Relaxed point defects in Sr3Ga3N5 (C2/c)

Each is one defect in a periodic cell, named by the atoms that it adds and removes. Nearby atoms may have rearranged, and its site needn't be the most stable one. Unless it was free, the lattice is the bulk crystal's, which may come from another functional.

One N vacancy (Ga36N59Sr36, net moment 0.5 μB), relaxed in r2SCAN:
131
Lattice="-3.9894 0 10.4874 -12.1267 -12.1381 10.5703 12.1267 -12.1381 -10.5703" pbc="T T T"
N 9.843 -12.699 -6.623
Ga 8.693 -14.102 -5.857
Ga 8.797 -11.562 -5.274
N 7.852 -9.892 -5.209
N 7.446 -12.968 -4.851
Sr 6.662 -15.479 -4.119
Sr 6.146 -11.088 -3.606
N 3.885 -12.871 -3.316
N 3.881 -4.765 -3.31
N 6.249 -8.811 -2.039
Sr 3.984 -15.15 -1.731
Sr 3.997 -7.075 -1.742
Sr 3.571 -19.401 -1.275
N 7.848 -11.525 -1.343
Sr 3.467 -11.436 -1.215
Ga 6.647 -10.15 -0.636
N 2.685 -17.071 -0.458
N 2.678 -8.934 -0.473
N 2.28 -13.978 -0.105
Ga 1.346 -7.511 -0.059
N 2.299 -5.838 -0.135
Ga 1.351 -15.664 -0.034
N 5.832 -14.382 0.034
Ga 6.768 -12.706 -0.018
N 5.416 -11.297 0.371
Ga 1.472 -18.273 0.54
Ga 1.437 -10.067 0.54
Ga 1.085 -12.683 0.614
Ga 1.123 -4.541 0.617
Ga 1.092 -20.979 0.653
N -0.873 -21.053 0.891
N -0.813 -12.99 0.896
N -0.768 -4.872 0.893
Sr 4.642 -8.776 1.118
N 0.311 -16.842 1.297
N 0.291 -8.661 1.3
Sr 4.137 -13.152 1.653
N 1.933 -19.641 1.885
N 1.879 -11.42 1.922
Sr -1.007 -23.036 2.619
Sr -0.986 -18.978 2.605
Sr -0.97 -14.978 2.613
Sr -0.984 -10.859 2.626
Sr -0.961 -6.838 2.618
Sr -0.998 -2.727 2.631
N 4.259 -15.448 3.242
Sr 1.997 -17.223 3.514
Sr 1.994 -9.117 3.509
N -2.282 -16.744 3.935
N -2.279 -8.651 3.92
Sr 1.49 -12.835 4.043
Sr 1.49 -4.695 4.029
N -1.182 -13.007 4.346
N -1.181 -21.092 4.352
N -1.183 -4.889 4.351
Ga -3.078 -20.756 4.612
Ga -3.07 -12.674 4.638
Ga -3.076 -4.567 4.628
Ga -3.433 -18.15 4.69
Ga -3.417 -10.064 4.705
N 0.702 -15.352 4.776
N 0.699 -7.242 4.771
N 0.305 -18.427 5.111
N 0.298 -10.33 5.107
Ga -0.651 -16.764 5.188
Ga -0.646 -8.657 5.184
Ga -3.328 -15.609 5.301
Ga -3.32 -7.514 5.291
N -4.275 -13.937 5.393
N -4.271 -5.848 5.365
N -4.68 -17.022 5.703
N -4.666 -8.933 5.699
Ga -0.544 -14.223 5.788
Ga -0.542 -6.11 5.784
Ga -0.894 -19.7 5.852
Ga -0.891 -11.611 5.858
Ga -0.903 -3.503 5.866
N -2.794 -19.368 6.127
N -2.777 -11.278 6.145
N -2.793 -3.176 6.154
Sr -5.485 -19.511 6.435
Sr -5.429 -11.472 6.444
N -1.694 -7.52 6.54
N -1.697 -15.628 6.559
Sr -5.952 -7.069 6.94
Sr -5.975 -15.166 6.978
N -8.268 -8.82 7.273
Sr -3.008 -21.483 7.789
Sr -2.993 -17.431 7.867
Sr -2.979 -13.442 7.878
Sr -2.99 -9.313 7.865
Sr -2.982 -5.316 7.856
Sr -3.003 -1.166 7.909
N -5.911 -12.859 8.573
N -5.852 -4.754 8.565
Sr -8.082 -11.208 8.761
N -4.268 -15.617 9.188
N -4.276 -7.512 9.176
Sr -8.645 -15.528 9.375
N -3.102 -19.541 9.597
N -3.201 -11.291 9.591
N -3.149 -3.137 9.6
Ga -5.048 -19.719 9.865
Ga -5.433 -14.215 9.947
Ga -5.096 -11.599 9.885
Ga -5.402 -6.097 9.946
Ga -5.053 -3.487 9.872
N -9.47 -12.78 10.217
Ga -5.316 -16.771 10.525
Ga -5.327 -8.652 10.534
N -6.263 -18.425 10.566
N -6.313 -10.311 10.605
Ga -10.876 -11.438 10.702
N -6.666 -15.354 10.947
N -6.652 -7.215 10.967
Ga -10.681 -14.051 11.129
Sr -7.455 -12.838 11.737
Sr -7.437 -4.676 11.683
N -11.915 -12.754 11.919
Sr -7.948 -17.212 12.216
Sr -7.9 -9.009 12.29
N -10.186 -15.42 12.482
N -7.857 -19.499 13.792
N -7.857 -11.411 13.821
Sr -10.133 -13.14 14.086
Sr -10.625 -8.873 14.586
N -11.423 -11.303 15.387
N -11.823 -14.376 15.688
Ga -12.776 -12.71 15.768
Ga -12.673 -10.163 16.369
N -13.826 -11.567 17.133
